Relaxed structures from a DFT study of interstitial H near the interface of amorphous Hf0.5Zr0.5O2 on amorphous SiO2

They can include metastable forms and reference structures, such as a clean host or a free molecule. Learned potentials proposed many of the starting structures, and made any amorphous part.

A periodic cell (HHf20O150Si35Zr20, charge +1), relaxed in r2SCAN:
226
Lattice="11 0 0 0 11 0 0 0 24.4819" pbc="T T T"
O 3.843 5.853 -0.001
O 7.03 3.652 0.115
Hf 7.988 7.357 0.127
Si 8.016 2.336 0.167
Zr 3.223 10.694 0.267
O 0.723 8.587 0.508
O 1.131 3.274 0.59
O 7.051 1.194 0.877
Hf 4.296 7.566 0.931
O 9.324 2.769 1.061
Zr 10.568 4.683 1.145
O 8.67 5.748 1.304
O 6.214 8.023 1.275
Hf 10.739 10.181 1.3
O 1.494 0.199 1.379
O 9.02 8.654 1.479
Zr 7.326 10.082 1.547
O 3.944 0.818 1.886
O 3.43 9.248 1.912
O 9.11 0.168 2.064
Zr 2.205 2.098 2.08
O 4.159 3.279 2.37
O 0.508 5.975 2.408
O 3.334 6.7 2.486
Hf 5.667 1.896 2.586
O 7.388 2.904 2.89
Hf 7.741 4.9 2.941
O 5.907 10.825 2.94
O 0.264 1.73 3.106
O 0.199 9.068 3.063
Hf 9.303 1.953 3.159
O 9.74 4.172 3.203
O 1.784 3.683 3.432
O 5.81 5.45 3.378
Hf 1.649 7.62 3.361
O 7.66 9.235 3.448
Zr 3.781 4.926 3.521
Zr 9.379 8.23 3.634
Zr 3.732 10.468 3.553
O 2.601 1.079 3.996
O 8.21 6.574 4.027
Zr 0.253 5.039 4.436
O 8.359 0.649 4.509
O 2.808 8.783 4.537
O 5.433 1.752 4.579
O 2.161 6.025 4.657
O 10.928 7.108 4.716
Hf 1.173 2.136 5.028
Zr 6.806 10.218 4.97
O 7.405 4.362 5.139
O 4.8 10.233 5.224
O 9.962 2.578 5.314
O 3.926 4.008 5.337
Zr 6.523 6.287 5.371
O 6.275 8.268 5.553
O 0.336 0.336 5.688
O 4.519 6.403 5.654
O 9.195 8.816 5.653
O 1.278 3.982 5.894
Hf 4.558 2.319 6.242
O 10.065 5.277 6.196
Hf 4.243 8.447 6.19
Zr 9.322 0.678 6.282
O 2.556 1.799 6.608
Zr 8.624 3.925 6.599
Hf 2.792 5.326 6.598
Zr 9.895 7.275 6.723
O 7.483 10.776 6.851
O 7.801 6.228 7.07
O 3.006 9.874 7.067
Zr 1.108 10.277 7.185
O 0.588 8.297 7.345
O 8.411 2.062 7.37
O 4.926 0.758 7.545
O 6.006 3.051 7.585
O 3.217 7.121 7.612
O 1.172 5.667 7.943
O 3.465 3.926 7.984
O 5.085 8.896 7.989
O 10.21 10.747 7.978
O 0.202 2.9 8.345
Zr 6.799 1.07 8.353
Zr 2.089 2.398 8.571
O 8.798 4.296 8.707
O 5.55 5.773 8.654
O 1.88 0.354 8.795
O 9.631 6.853 8.94
Hf 3.924 10.529 8.862
Hf 1.674 7.447 8.989
Zr 10.81 4.648 9.185
Hf 7.628 6.072 9.196
Hf 5.143 3.845 9.31
Hf 4.734 7.514 9.401
O 3.05 8.848 9.578
O 5.99 10.603 9.639
O 3.748 2.012 9.732
O 8.502 1.069 9.81
O 6.801 7.784 9.768
O 0.382 8.92 9.977
Zr 10.143 10.788 9.969
O 6.183 2.236 10.121
O 3.165 6.391 10.254
O 6.866 4.578 10.389
O 0.638 6.201 10.364
Hf 8.109 2.953 10.642
O 1.544 3.795 10.557
O 8.983 9.297 10.808
O 9.943 3.799 10.993
Zr 10.276 7.62 10.992
Zr 6.947 9.5 10.987
O 0.119 1.029 11.073
O 4.978 8.496 11.312
O 4.209 4.04 11.405
O 8.538 6.449 11.411
O 3.92 10.848 11.432
Hf 4.204 1.841 11.697
Hf 2.19 5.526 11.758
Hf 0.374 2.757 11.957
H 4.835 4.455 12.017
Si 4.129 9.481 12.283
O 7.262 10.928 12.305
O 8.051 2.432 12.517
O 0.829 7.078 12.505
O 2.413 2.001 12.576
Si 8.205 6.873 12.936
O 7.129 8.108 12.899
O 2.785 8.918 12.965
O 5.575 1.798 13.081
Si 7.113 1.278 13.173
O 0.921 4.423 13.249
O 3.399 6.08 13.28
O 9.607 7.641 13.357
O 5.162 9.722 13.548
O 0.264 2.047 13.87
Si 0.131 7.335 13.944
Si 1.765 1.523 14.032
O 7.748 5.764 13.984
Si 6.198 8.652 14.184
O 1.779 10.95 14.176
Si 2.114 9.416 14.361
Si 4.286 6.128 14.611
O 5.421 7.319 14.63
O 0.722 8.652 14.622
O 7.554 0.961 14.694
O 9.575 4.088 14.662
Si 0.155 4.503 14.723
O 4.969 4.648 14.755
O 0.168 6.125 14.969
O 2.74 2.18 15.107
O 7.237 9.362 15.205
Si 8.285 4.863 15.251
O 3.104 9.217 15.604
O 7.141 3.877 15.83
Si 7.816 10.808 15.776
O 3.503 6.366 16.022
O 0.738 3.893 16.094
Si 5.536 3.885 16.085
O 4.975 2.383 16.337
O 9.374 10.839 16.255
O 8.711 5.878 16.442
Si 3.434 1.94 16.548
O 3.193 0.434 17.029
O 0.412 1.379 16.967
O 7.032 0.133 17.139
Si 3.41 9.849 17.058
Si 0.977 2.879 17.34
O 4.978 4.692 17.388
O 4.954 9.666 17.392
Si 10.097 0.582 17.517
Si 4.239 6.14 17.459
O 2.579 2.847 17.585
O 5.473 7.146 17.712
Si 8.914 5.769 18.047
O 2.54 9.066 18.158
Si 6.216 10.238 18.182
O 9.2 1.712 18.28
O 8.828 4.23 18.484
O 10.267 6.509 18.52
O 3.163 6.465 18.62
O 0.246 3.318 18.715
O 7.02 8.943 18.726
O 10.427 10.499 18.679
O 7.737 6.458 18.855
Si 6.495 7.427 18.926
Si 9.689 3.03 19.095
Si 2.628 7.877 19.257
O 5.892 0.162 19.46
O 1.177 7.642 19.838
Si 10.646 7.205 19.934
Si 9.851 10.158 20.164
O 9.798 8.548 20.279
O 5.847 7.115 20.367
O 8.374 10.764 20.404
O 3.595 8.376 20.472
Si 6.924 0.416 20.68
O 9.493 2.896 20.703
O 7.061 2.003 20.894
O 10.424 6.139 21.146
O 10.823 10.843 21.276
Si 4.647 7.512 21.362
Si 8.211 2.809 21.694
O 3.846 6.219 21.906
O 6.272 10.782 22.003
O 7.655 4.271 22.098
O 0.971 7.497 22.64
O 5.336 8.381 22.56
Si 0.336 0.268 22.742
O 0.889 1.813 22.745
Si 10.607 6.56 22.708
O 2.512 4.052 22.919
O 5.115 4.156 22.891
O 8.495 2.033 23.112
Si 3.789 5.076 23.069
O 1.648 10.229 23.074
O 9.353 7.414 23.218
Si 6.079 9.701 23.153
Si 6.614 4.587 23.309
Si 1.54 8.612 23.621
Si 1.86 2.762 23.657
O 6.701 6.121 23.727
O 10.785 5.344 23.774
O 7.462 9.356 23.939
O 10.345 10.931 23.947
O 3.118 8.549 23.994
O 2.968 1.758 24.3
O 5.173 10.319 24.352

A periodic cell (HHf20O150Si35Zr20, charge -1), relaxed in r2SCAN:
226
Lattice="11 0 0 0 11 0 0 0 24.4819" pbc="T T T"
O 7.051 3.737 0.064
Si 7.986 2.403 0.195
Hf 8.059 7.363 0.167
Zr 3.349 10.794 0.208
O 0.764 8.789 0.524
O 1.244 3.28 0.553
O 7.003 1.294 0.914
Hf 4.34 7.628 0.92
O 9.307 2.814 1.077
O 1.686 0.272 1.249
Zr 10.623 4.644 1.174
O 6.265 7.981 1.232
O 9.061 8.747 1.399
Hf 10.836 10.447 1.401
O 8.723 5.86 1.498
Zr 7.284 10.105 1.486
O 4.022 0.906 1.873
O 3.453 9.277 1.915
O 9.01 0.179 1.991
Zr 2.251 2.115 2.084
O 0.658 5.905 2.313
O 4.192 3.382 2.538
O 3.451 6.727 2.483
Hf 5.684 1.971 2.731
O 0.183 1.386 2.83
O 7.4 3.023 2.978
O 0.255 9.151 2.994
O 5.886 10.83 2.953
Hf 9.285 1.918 3.118
O 9.828 4.136 3.232
Hf 7.903 5.002 3.231
Hf 1.696 7.669 3.295
O 7.566 9.124 3.311
Zr 9.382 8.27 3.421
O 1.547 3.463 3.451
Zr 3.76 10.467 3.542
O 5.984 5.531 3.643
Zr 4.019 5.093 3.701
O 2.568 1.027 3.94
O 8.412 6.653 4.322
O 8.251 0.62 4.397
Zr 0.403 5.019 4.382
O 10.998 7.159 4.482
O 2.773 8.786 4.547
O 2.229 6.002 4.625
O 5.387 1.728 4.672
Zr 6.751 10.099 4.884
Hf 1.213 2.025 5.066
O 10.103 2.344 5.151
O 4.758 10.169 5.239
O 9.318 9.106 5.333
O 3.932 3.924 5.378
O 7.652 4.422 5.402
O 6.21 8.166 5.504
O 4.477 6.338 5.636
O 0.402 0.18 5.69
Zr 6.549 6.213 5.792
O 1.331 3.921 5.883
O 10.204 5.332 6.049
Zr 9.324 0.325 6.097
Hf 4.202 8.395 6.241
Zr 9.911 7.348 6.328
Hf 4.555 2.265 6.416
Zr 9.085 3.627 6.554
O 2.526 1.698 6.655
Hf 2.814 5.2 6.671
O 7.396 10.628 6.743
O 8.094 6.832 7.09
O 8.514 1.804 7.201
O 0.583 8.043 7.243
Zr 1.007 10.07 7.219
O 2.957 9.812 7.282
O 4.976 0.591 7.541
O 6.071 2.889 7.639
O 3.204 7.041 7.589
O 9.941 10.283 7.791
O 3.548 3.762 8.012
O 5.886 5.737 8.002
O 5.162 8.72 7.986
O 0.075 2.981 8.077
O 1.265 5.499 8.088
Zr 6.87 0.959 8.244
O 8.905 4.353 8.37
Zr 1.899 2.267 8.572
O 1.065 0.387 8.746
Hf 7.774 6.063 8.979
Hf 1.718 7.335 9.036
Hf 4.104 10.373 8.987
Hf 5.274 4.026 9.335
Zr 10.804 4.629 9.264
O 9.74 6.549 9.282
Hf 4.824 7.32 9.447
O 3.436 1.317 9.562
O 6.119 10.473 9.636
O 8.478 1.037 9.717
O 3.167 8.672 9.666
O 0.435 8.857 9.786
Zr 10.217 10.698 9.786
O 6.923 7.619 9.855
O 7.159 4.462 10.136
O 3.205 6.179 10.062
O 5.988 2.202 10.19
H 5.36 5.692 10.317
O 1.412 3.513 10.37
O 0.817 6.119 10.632
Hf 8.013 2.739 10.742
O 9.048 9.273 10.768
O 9.834 3.618 10.928
O 4.002 3.768 11.004
Zr 10.322 7.597 11.024
Zr 7.04 9.367 11.046
O 10.893 0.881 11.175
Hf 4.219 1.753 11.449
O 5.075 8.35 11.362
O 3.948 10.666 11.373
Hf 2.493 5.077 11.55
Hf 0.291 2.608 11.939
O 8.877 6.59 12.067
Si 4.168 9.353 12.279
O 7.255 10.906 12.268
O 2.396 1.952 12.429
O 7.854 2.41 12.64
O 0.361 7.792 12.685
O 5.388 1.629 13.031
O 0.935 4.357 13.074
O 3.401 5.885 13.135
O 7.217 8.218 13.135
O 2.893 8.732 13.063
Si 6.932 1.185 13.194
Si 8.339 7.063 13.486
O 5.168 9.747 13.534
O 0.314 1.894 13.83
Si 1.853 1.459 13.913
O 2.006 10.891 14.097
Si 0.042 7.594 14.238
Si 6.099 8.664 14.274
O 9.579 4.17 14.387
O 7.656 5.904 14.38
O 9.44 7.819 14.421
Si 2.293 9.366 14.441
Si 0.178 4.567 14.53
Si 4.254 6.032 14.482
O 5.282 7.306 14.525
O 7.341 0.878 14.728
O 5.023 4.613 14.728
O 0.383 6.14 14.825
O 2.765 2.212 14.995
O 0.953 8.676 15.01
Si 8.36 4.762 15.294
O 6.958 9.358 15.469
O 3.37 9.289 15.651
O 7.177 3.806 15.893
O 0.65 3.854 15.904
O 3.408 6.277 15.869
Si 7.588 10.825 15.899
Si 5.557 3.912 16.091
O 4.902 2.456 16.407
O 9.145 10.883 16.388
Si 3.348 2.01 16.483
O 9.126 5.407 16.562
O 3.043 0.512 16.976
O 0.245 1.426 16.966
Si 3.319 9.942 17.125
O 6.792 0.285 17.223
Si 0.838 2.941 17.212
O 5.022 4.827 17.344
Si 4.149 6.206 17.313
O 2.44 2.915 17.481
Si 9.945 0.658 17.576
O 5.258 7.363 17.555
O 4.714 9.855 17.858
Si 8.901 5.726 18.117
O 2.319 9.087 18.064
O 9.088 1.826 18.344
O 7.575 6.567 18.29
Si 6.112 10.382 18.352
O 3.045 6.491 18.467
O 0.105 3.481 18.563
O 10.151 6.578 18.657
Si 6.393 7.525 18.698
O 6.96 9.043 18.695
O 10.323 10.599 18.747
O 8.671 4.361 18.943
Si 9.644 3.108 19.181
Si 2.563 7.9 19.151
O 5.908 0.265 19.669
O 1.18 7.644 19.878
Si 10.643 7.254 20.03
O 5.865 7.098 20.171
O 3.626 8.397 20.287
Si 9.846 10.224 20.256
O 9.833 8.615 20.385
O 8.361 10.771 20.568
Si 6.967 0.53 20.841
O 9.656 2.842 20.791
O 7.17 2.117 20.931
O 10.475 6.177 21.232
Si 4.696 7.572 21.191
O 10.851 10.929 21.313
Si 8.344 2.863 21.754
O 3.905 6.31 21.814
O 7.821 4.346 22.104
O 6.3 0.003 22.204
O 5.395 8.523 22.323
O 1.009 1.898 22.692
O 1.054 7.52 22.735
Si 0.424 0.366 22.757
O 5.214 4.268 22.762
Si 10.684 6.595 22.79
O 2.605 4.14 22.878
Si 3.881 5.173 22.987
O 1.72 10.303 23.024
Si 6.146 9.712 23.135
O 8.529 2.063 23.164
Si 6.703 4.669 23.248
O 9.447 7.462 23.282
Si 1.996 2.822 23.611
O 6.796 6.205 23.635
Si 1.586 8.717 23.653
O 10.806 5.342 23.816
O 7.529 9.319 23.868
O 10.462 0.109 23.997
O 3.182 8.641 23.972
O 3.148 1.815 24.159
O 3.943 5.946 24.395
O 5.304 10.194 24.456

A periodic cell (HHf20O150Si35Zr20, charge -1), relaxed in r2SCAN:
226
Lattice="11 0 0 0 11 0 0 0 24.4819" pbc="T T T"
O 7.029 3.721 0.103
Si 7.963 2.383 0.23
Hf 8.041 7.365 0.172
Zr 3.331 10.792 0.223
O 1.248 3.266 0.57
O 0.749 8.779 0.567
O 6.979 1.269 0.931
Hf 4.329 7.62 0.923
O 9.283 2.796 1.112
Zr 10.613 4.611 1.181
O 1.671 0.26 1.285
O 6.253 7.989 1.254
O 9.025 8.743 1.42
Hf 10.813 10.454 1.441
O 8.705 5.84 1.487
Zr 7.247 10.097 1.5
O 3.988 0.897 1.905
O 3.439 9.261 1.94
O 8.976 0.162 2.043
Zr 2.212 2.104 2.128
O 0.626 5.893 2.312
O 4.15 3.365 2.535
O 3.421 6.708 2.469
O 0.144 1.373 2.838
Hf 5.641 1.96 2.772
O 7.368 3 3.001
O 0.224 9.14 3.021
O 5.863 10.826 2.963
Hf 9.252 1.903 3.158
O 9.79 4.119 3.245
Hf 7.875 4.984 3.192
Hf 1.668 7.641 3.273
Zr 9.348 8.279 3.441
O 7.54 9.136 3.351
O 1.482 3.451 3.462
O 5.964 5.51 3.604
Zr 3.727 10.468 3.55
Zr 3.987 5.074 3.699
O 2.534 1.027 4.002
O 8.364 6.635 4.311
Zr 0.35 5.003 4.383
O 8.216 0.632 4.46
O 10.957 7.135 4.478
O 2.191 5.99 4.602
O 2.722 8.76 4.568
O 5.297 1.686 4.693
Zr 6.722 10.125 4.912
Hf 1.162 2.025 5.125
O 10.025 2.346 5.215
O 4.73 10.129 5.224
O 3.793 3.838 5.312
O 7.599 4.4 5.409
O 9.317 9.086 5.372
O 6.2 8.163 5.534
O 0.299 0.176 5.573
O 4.491 6.255 5.597
Zr 6.553 6.207 5.741
O 1.24 3.928 5.886
O 10.128 5.298 6.058
Zr 9.254 0.355 6.189
Hf 4.204 8.34 6.206
Zr 9.9 7.317 6.31
Hf 4.385 2.21 6.446
Zr 8.989 3.611 6.595
Hf 2.75 5.147 6.642
O 2.338 1.626 6.785
O 7.379 10.637 6.776
Zr 1.062 10.005 6.969
O 8.08 6.873 7.071
O 0.593 8.018 7.212
O 2.979 9.717 7.155
O 8.513 1.795 7.412
O 5.953 2.914 7.529
O 3.186 7.014 7.513
O 4.926 0.556 7.554
O 10.144 10.309 7.78
O 3.52 3.775 7.926
O 5.869 5.853 8.041
O 5.12 8.827 8.018
O 0.028 2.954 8.091
O 1.226 5.476 8.059
Zr 6.771 0.961 8.357
O 8.794 4.405 8.389
O 1.48 10.932 8.772
Zr 1.592 1.965 8.907
Hf 1.718 7.292 8.946
Hf 7.832 6.16 8.962
Hf 3.816 10.412 8.95
Hf 5.198 4.077 9.12
Zr 10.774 4.598 9.256
O 9.807 6.526 9.326
Hf 4.926 7.447 9.432
O 3.487 1.443 9.541
O 8.247 10.94 9.575
O 3.17 8.534 9.669
O 7.028 7.805 9.752
O 0.473 8.7 9.812
Zr 10.304 10.439 9.769
O 5.731 10.855 9.922
O 6.303 2.448 9.985
O 3.712 5.863 9.967
O 6.766 4.983 10.27
O 0.037 1.206 10.461
O 1.269 3.467 10.469
O 1.079 6.082 10.574
Zr 7.244 9.597 10.813
O 4.169 3.598 10.896
O 9.537 3.897 10.892
O 9.288 9.125 11.012
Zr 10.449 7.443 11.151
Hf 4.558 1.578 11.284
Hf 7.573 3.456 11.347
O 5.165 8.44 11.268
Hf 2.654 4.883 11.421
O 3.685 10.621 11.359
Hf 10.787 2.593 11.937
O 9.025 6.455 12.224
Si 4.184 9.348 12.208
O 7.605 10.682 12.418
O 3.04 1.939 12.532
O 6.282 1.945 12.492
O 8.796 2.035 12.476
O 0.573 7.664 12.726
H 7.069 4.375 12.814
O 3.387 5.774 13.035
Si 7.566 1.114 13.08
O 0.733 4.146 13.072
O 7.287 8.165 13.055
O 3.048 8.593 13.099
O 0.535 1.491 13.386
O 5.236 9.834 13.394
Si 8.423 7.109 13.554
Si 2.102 1.372 13.718
Si 6.145 8.691 14.108
O 2.337 10.827 14.058
O 5.258 7.355 14.34
Si 0.157 7.568 14.265
O 9.467 4.155 14.407
Si 4.252 6.064 14.366
O 9.572 7.926 14.387
Si 0.083 4.516 14.533
Si 2.474 9.296 14.457
O 7.725 6.093 14.607
O 7.564 0.964 14.686
O 5.02 4.662 14.672
O 0.366 6.075 14.839
O 2.569 2.217 15.011
O 1.103 8.641 15.015
O 6.976 9.397 15.324
Si 8.314 4.796 15.37
O 3.4 6.347 15.747
O 3.5 9.242 15.719
Si 7.585 10.832 15.837
O 0.516 3.745 15.883
O 7.106 3.85 15.921
Si 5.483 3.956 16.052
O 4.804 2.504 16.319
Si 3.259 2.024 16.444
O 9.078 10.816 16.489
O 9.155 5.281 16.662
O 3.061 0.511 16.94
O 0.18 1.365 17.013
O 6.629 0.287 17.056
Si 0.758 2.89 17.218
Si 4.109 6.28 17.211
Si 3.325 9.951 17.16
O 4.923 4.869 17.29
O 5.251 7.408 17.45
O 2.36 2.895 17.483
Si 9.892 0.608 17.649
O 4.641 9.871 18.039
O 2.254 9.138 18.063
Si 8.844 5.677 18.181
O 7.51 6.526 18.251
Si 6.104 10.409 18.291
O 9.027 1.779 18.412
O 3.014 6.569 18.37
O 0.03 3.455 18.565
Si 6.372 7.563 18.608
O 6.987 9.069 18.558
O 10.066 6.564 18.718
O 10.292 10.558 18.816
O 8.604 4.333 19.041
Si 2.51 7.931 19.125
Si 9.592 3.077 19.226
O 6.021 0.326 19.592
O 1.137 7.619 19.848
O 5.824 7.196 20.092
Si 10.613 7.23 20.069
O 3.544 8.39 20.303
Si 9.835 10.191 20.329
O 9.816 8.585 20.47
O 8.361 10.741 20.67
O 9.653 2.812 20.837
Si 6.972 0.527 20.856
O 7.165 2.112 20.991
Si 4.661 7.578 21.157
O 10.486 6.144 21.267
O 10.856 10.907 21.36
Si 8.346 2.85 21.803
O 3.928 6.272 21.769
O 7.834 4.337 22.16
O 6.218 10.972 22.165
O 5.357 8.493 22.324
O 0.991 1.894 22.721
Si 0.411 0.364 22.799
O 5.214 4.248 22.779
Si 10.687 6.575 22.819
O 1.045 7.516 22.765
O 2.606 4.128 22.884
Si 3.884 5.165 22.971
Si 6.109 9.694 23.123
O 1.704 10.302 23.075
O 8.522 2.044 23.208
Si 6.695 4.654 23.284
O 9.446 7.439 23.309
Si 2 2.813 23.625
O 6.775 6.192 23.669
Si 1.566 8.711 23.692
O 10.812 5.318 23.835
O 7.498 9.309 23.855
O 10.445 0.108 24.038
O 3.163 8.637 23.997
O 3.147 1.791 24.152
O 3.934 5.959 24.369
O 5.279 10.181 24.454

A periodic cell (HHf20O150Si35Zr20, charge +1), relaxed in r2SCAN:
226
Lattice="11 0 0 0 11 0 0 0 24.4819" pbc="T T T"
O 7.06 3.676 0.108
Hf 8.033 7.348 0.129
Si 8.035 2.363 0.193
Zr 3.271 10.718 0.261
O 0.774 8.622 0.468
O 1.201 3.28 0.572
O 7.068 1.228 0.92
Hf 4.332 7.567 0.943
O 9.346 2.79 1.091
Zr 10.626 4.672 1.157
O 1.556 0.225 1.345
O 6.252 7.989 1.269
Hf 10.793 10.218 1.255
O 8.712 5.78 1.385
O 9.061 8.688 1.429
Zr 7.318 10.079 1.508
O 3.974 0.836 1.889
O 3.39 9.218 1.936
O 9.139 0.159 2.018
Zr 2.253 2.126 2.083
O 4.227 3.298 2.446
O 0.596 5.958 2.373
O 3.414 6.677 2.515
Hf 5.707 1.904 2.643
O 7.422 2.947 2.948
O 5.87 10.79 2.918
O 0.254 9.08 2.993
O 0.3 1.702 3.063
Hf 9.328 1.923 3.122
Hf 7.845 4.932 3.057
O 9.811 4.165 3.238
Hf 1.695 7.632 3.324
O 1.811 3.672 3.44
O 7.629 9.199 3.371
O 5.907 5.434 3.507
Zr 9.396 8.267 3.51
Zr 3.712 10.457 3.546
Zr 3.872 4.946 3.626
O 2.63 1.083 3.997
O 8.287 6.617 4.156
O 8.287 0.626 4.412
Zr 0.347 5.043 4.418
O 5.472 1.683 4.621
O 10.942 7.131 4.608
O 2.757 8.786 4.585
O 2.2 6.023 4.69
Zr 6.724 10.194 4.884
Hf 1.179 2.072 5.03
O 10.031 2.425 5.245
O 4.72 10.228 5.249
O 7.561 4.397 5.322
O 3.946 3.917 5.399
O 6.195 8.248 5.448
Zr 6.553 6.276 5.474
O 9.326 9.021 5.464
O 4.525 6.338 5.647
O 0.368 0.237 5.659
O 1.302 3.932 5.893
Zr 9.304 0.403 6.142
O 10.14 5.304 6.15
Hf 4.204 8.41 6.207
Hf 4.535 2.182 6.288
Zr 9.883 7.319 6.495
Zr 8.915 3.679 6.551
O 2.523 1.697 6.651
Hf 2.814 5.23 6.651
O 7.397 10.646 6.767
O 7.94 6.656 7.056
O 8.451 1.843 7.247
O 2.967 9.817 7.246
Zr 1.026 10.104 7.153
O 0.591 8.082 7.293
O 4.967 0.62 7.565
O 6.023 2.913 7.569
O 3.211 7.071 7.574
O 10.011 10.4 7.824
O 3.478 3.777 8.04
O 5.141 8.785 7.982
O 1.281 5.531 8.077
O 0.092 2.958 8.19
Zr 6.863 0.94 8.307
O 5.676 5.735 8.389
O 8.792 4.243 8.531
Zr 1.925 2.274 8.57
O 1.27 0.322 8.75
Hf 7.718 6.033 9.011
Hf 1.735 7.375 9.009
Hf 4.023 10.439 8.959
O 9.726 6.595 9.131
Hf 5.229 3.869 9.172
Zr 10.814 4.649 9.233
Hf 4.838 7.426 9.415
O 3.546 1.49 9.614
O 8.506 1.08 9.741
O 3.155 8.705 9.655
O 6.054 10.479 9.681
O 0.44 8.88 9.807
Zr 10.273 10.736 9.806
O 6.896 7.62 9.87
O 6.063 2.197 10.119
O 3.361 6.159 10.123
O 6.922 4.574 10.275
O 1.524 3.617 10.43
Hf 8.062 2.877 10.64
O 0.835 6.189 10.57
O 9.051 9.316 10.741
O 9.895 3.737 10.945
Zr 10.29 7.624 10.972
O 0.035 0.997 11.067
Zr 7.038 9.387 11.076
O 4.187 3.875 11.256
O 5.05 8.359 11.364
O 3.88 10.662 11.402
Hf 4.212 1.658 11.539
Hf 2.397 5.224 11.604
H 4.861 4.216 11.869
O 8.795 6.602 11.922
Hf 0.325 2.687 11.952
Si 4.135 9.331 12.298
O 7.301 10.896 12.293
O 2.44 1.992 12.465
O 7.963 2.415 12.519
O 0.337 7.678 12.639
O 5.502 1.686 12.998
O 0.959 4.423 13.108
O 7.173 8.2 13.081
O 2.851 8.717 13.061
Si 7.052 1.228 13.161
O 3.435 5.931 13.155
Si 8.285 7.018 13.38
O 5.147 9.752 13.525
O 0.322 1.931 13.811
Si 1.852 1.476 13.937
O 2 10.904 14.044
O 7.622 5.827 14.238
Si 10.997 7.576 14.205
O 9.388 7.76 14.316
Si 6.11 8.689 14.268
O 9.604 4.185 14.388
Si 2.235 9.378 14.429
Si 4.269 6.062 14.528
Si 0.189 4.598 14.581
O 5.305 7.332 14.569
O 7.44 0.948 14.7
O 5.018 4.622 14.72
O 0.386 6.172 14.873
O 0.85 8.732 14.929
O 2.767 2.204 15.022
Si 8.341 4.769 15.248
O 7.016 9.413 15.396
O 3.289 9.28 15.643
O 7.178 3.795 15.847
O 0.669 3.869 15.934
O 3.423 6.287 15.905
Si 7.663 10.864 15.861
Si 5.565 3.901 16.082
O 9.222 10.896 16.329
O 4.922 2.438 16.385
Si 3.369 1.999 16.508
O 9.046 5.498 16.499
O 3.05 0.504 16.996
O 0.301 1.428 16.96
Si 3.338 9.932 17.121
O 6.882 0.29 17.201
Si 0.877 2.943 17.24
O 5.041 4.809 17.338
Si 4.168 6.189 17.353
O 2.48 2.928 17.497
Si 9.999 0.644 17.552
O 5.278 7.341 17.6
O 4.796 9.855 17.716
Si 8.899 5.721 18.084
O 2.391 9.078 18.105
O 9.138 1.794 18.338
Si 6.162 10.379 18.304
O 7.593 6.553 18.376
O 3.067 6.464 18.508
O 0.142 3.466 18.59
O 10.18 6.54 18.604
Si 6.411 7.522 18.743
O 6.983 9.037 18.692
O 10.352 10.552 18.699
O 8.689 4.322 18.853
Si 9.665 3.091 19.167
Si 2.58 7.876 19.184
O 5.931 0.255 19.623
O 1.171 7.628 19.86
Si 10.636 7.224 19.985
O 5.877 7.109 20.217
Si 9.863 10.189 20.205
O 9.816 8.581 20.34
O 3.615 8.36 20.352
O 8.396 10.775 20.54
Si 6.983 0.502 20.809
O 9.647 2.856 20.782
O 7.17 2.089 20.945
O 10.437 6.149 21.192
Si 4.7 7.537 21.239
O 10.905 10.873 21.251
Si 8.344 2.845 21.751
O 3.929 6.257 21.859
O 7.806 4.315 22.143
O 6.316 10.949 22.165
O 5.391 8.474 22.39
O 1.052 7.477 22.647
Si 0.423 0.297 22.71
O 0.986 1.837 22.719
Si 10.669 6.568 22.741
O 5.2 4.192 22.828
O 2.596 4.082 22.904
Si 3.874 5.114 23.022
O 1.726 10.245 23.045
Si 6.113 9.712 23.148
O 8.565 2.044 23.165
Si 6.689 4.611 23.289
O 9.438 7.438 23.267
Si 1.951 2.785 23.637
Si 1.612 8.625 23.595
O 6.756 6.15 23.69
O 10.827 5.341 23.798
O 7.496 9.323 23.914
O 10.422 10.972 23.909
O 3.188 8.566 23.982
O 3.059 1.775 24.273
O 3.922 5.883 24.441
O 5.238 10.232 24.431
